Relaxed structures: WS2 on PtSeTe

In the stack, the two sheets are strained by up to about 3% to share a cell.

The stack (Pt9S26Se9Te9W13), relaxed in r2SCAN+rVV10:
66
Lattice="11.4698 0 0 -5.7349 9.9331 0 0 0 23.5167" pbc="T T F"
Se 0.001 2.207 6.997
Se 3.824 2.208 6.997
Se 7.646 2.207 6.997
Se -1.911 5.518 6.997
Se 1.912 5.519 6.997
Se 5.735 5.519 6.997
Se -3.823 8.829 6.997
Se -0.001 8.829 6.997
Se 3.823 8.83 6.997
Pt 0 0 8.31
Pt 3.824 0 8.31
Pt 7.647 0 8.31
Pt -1.912 3.312 8.31
Pt 1.912 3.311 8.31
Pt 5.735 3.311 8.311
Pt -3.823 6.622 8.31
Pt 0 6.622 8.309
Pt 3.823 6.621 8.31
Te 1.911 1.107 9.728
Te 5.735 1.106 9.733
Te 9.554 1.102 9.731
Te -0.001 4.416 9.733
Te 3.823 4.416 9.733
Te 7.648 4.413 9.733
Te -1.908 7.726 9.73
Te 1.911 7.724 9.733
Te 5.736 7.722 9.728
S 2.075 0.677 13.4
S 10.46 1.445 13.395
S 7.369 2.209 13.388
S 4.281 2.969 13.39
S 1.194 3.734 13.391
S -1.896 4.5 13.389
S 6.483 5.265 13.391
S 3.398 6.029 13.39
S 0.31 6.792 13.388
S -2.782 7.555 13.395
S 5.603 8.323 13.398
S 2.516 9.086 13.391
S -0.573 9.847 13.392
W 0.31 0.17 14.957
W 8.692 0.935 14.953
W 5.604 1.698 14.952
W 2.516 2.462 14.954
W -0.572 3.227 14.953
W 7.81 3.991 14.953
W 4.721 4.754 14.952
W 1.634 5.519 14.952
W -1.454 6.282 14.952
W 6.926 7.047 14.955
W 3.838 7.811 14.953
W 0.751 8.575 14.953
W -2.337 9.339 14.956
S 2.073 0.68 16.516
S 10.457 1.444 16.515
S 7.368 2.208 16.514
S 4.28 2.971 16.514
S 1.192 3.735 16.514
S -1.896 4.5 16.514
S 6.485 5.263 16.514
S 3.398 6.028 16.514
S 0.312 6.792 16.514
S -2.778 7.556 16.515
S 5.603 8.32 16.515
S 2.516 9.085 16.514
S -0.572 9.849 16.514
